Relaxed crystal structures

PON9 (P21/c), relaxed in HSE06+D3:
{"group": "P2_1/c", "cell": {"a": 7.155, "b": 12.191, "c": 7.778, "beta": 112.1}, "sites": [["P", "4e", 0.1577, 0.1115, 0.179], ["O", "4e", 0.0879, 0.1126, 0.9767], ["N", "4e", 0.0235, 0.6117, 0.2339], ["N", "4e", 0.2013, 0.6125, 0.3378], ["N", "4e", 0.2181, 0.6405, 0.927], ["N", "4e", 0.2529, 0.5671, 0.8591], ["N", "4e", 0.2752, 0.1073, 0.6723], ["N", "4e", 0.2845, 0.1939, 0.7203], ["N", "4e", 0.3104, 0.0102, 0.2917], ["N", "4e", 0.312, 0.2137, 0.2877], ["N", "4e", 0.3669, 0.614, 0.4197]]}

POClF2 (Pnma), relaxed in HSE06+D3:
{"group": "Pnma", "cell": {"a": 13.141, "b": 5.586, "c": 9.994}, "sites": [["P", "4c", 0.071, 0.25, 0.2208], ["P", "4c", 0.2455, 0.25, 0.8524], ["O", "4c", 0.1808, 0.25, 0.2289], ["O", "4c", 0.3549, 0.25, 0.8671], ["Cl", "4c", 0.1895, 0.25, 0.6707], ["Cl", "4c", 0.4933, 0.25, 0.1121], ["F", "8d", 0.0257, 0.0399, 0.1423], ["F", "8d", 0.1908, 0.0404, 0.9202]]}

P2O3F4 (Pcca), relaxed in HSE06+D3:
{"group": "Pcca", "cell": {"a": 12.288, "b": 6.464, "c": 6.439}, "sites": [["P", "8f", 0.1005, 0.1903, 0.1228], ["O", "4c", 0, 0.2715, 0.25], ["O", "8f", 0.1117, 0.0283, 0.5847], ["F", "8f", 0.0927, 0.3291, 0.9324], ["F", "8f", 0.1941, 0.2934, 0.2376]]}

P2O3F4 (Cmcm), relaxed in HSE06+D3:
{"group": "Cmcm", "cell": {"a": 13.084, "b": 4.853, "c": 8.669}, "sites": [["P", "8g", 0.1114, 0.1393, 0.25], ["O", "4c", 0, 0.265, 0.25], ["O", "8g", 0.1204, 0.8436, 0.25], ["F", "16h", 0.1589, 0.2876, 0.1134]]}

POBr2F (Pnma), relaxed in HSE06+D3:
{"group": "Pnma", "cell": {"a": 8.141, "b": 8.448, "c": 7.427}, "sites": [["P", "4c", 0.1515, 0.25, 0.1205], ["O", "4c", 0.2893, 0.25, 0.9953], ["Br", "8d", 0.1383, 0.0436, 0.2879], ["F", "4c", -0.0176, 0.25, 1.0252]]}

POBr2F (P21/c), relaxed in HSE06+D3:
{"group": "P2_1/c", "cell": {"a": 9.006, "b": 5.842, "c": 9.095, "beta": 94.65}, "sites": [["P", "4e", 0.2778, 0.1254, 0.2048], ["O", "4e", 0.2881, 0.0456, 0.3567], ["Br", "4e", 0.3067, 0.8648, 0.0438], ["Br", "4e", 0.0726, 0.2998, 0.1394], ["F", "4e", 0.3968, 0.3052, 0.1742]]}

P4O7Se (P-1), relaxed in HSE06+D3:
{"group": "P-1", "cell": {"a": 6.664, "b": 7.099, "c": 8.17, "alpha": 93.11, "beta": 104.62, "gamma": 94.47}, "sites": [["P", "2i", 0.132, 0.2727, 0.2728], ["P", "2i", 0.2028, 0.0224, 0.8531], ["P", "2i", 0.237, 0.7523, 0.5985], ["P", "2i", 0.2754, 0.6418, 0.9407], ["O", "2i", -0.0079, 0.7097, 0.573], ["O", "2i", 0.0354, 0.0499, 0.1988], ["O", "2i", 0.0228, 0.6162, 0.8689], ["O", "2i", 0.2521, 0.2201, 0.9139], ["O", "2i", 0.2762, 0.967, 0.6865], ["O", "2i", 0.3052, 0.8776, 0.9809], ["O", "2i", 0.3355, 0.6349, 0.7549], ["Se", "2i", 0.3492, 0.7173, 0.3918]]}

P4O7Se (P21/c), relaxed in HSE06+D3:
{"group": "P2_1/n", "cell": {"a": 10.632, "b": 11.493, "c": 6.247, "beta": 91.09}, "sites": [["P", "4e", 0.8047, 0.3348, 0.2788], ["P", "4e", 0.0677, 0.3606, 0.2804], ["P", "4e", 0.9527, 0.2112, 0.5948], ["P", "4e", 0.9555, 0.1422, 0.1405], ["O", "4e", 0.9274, 0.4132, 0.2467], ["O", "4e", 0.9622, 0.1188, 0.3982], ["O", "4e", 0.0591, 0.3079, 0.5151], ["O", "4e", 0.0622, 0.2486, 0.1307], ["O", "4e", 0.8254, 0.2831, 0.5099], ["O", "4e", 0.8285, 0.2272, 0.1274], ["O", "4e", 0.6873, 0.3956, 0.2407], ["Se", "4e", 0.2089, 0.4742, 0.2235]]}
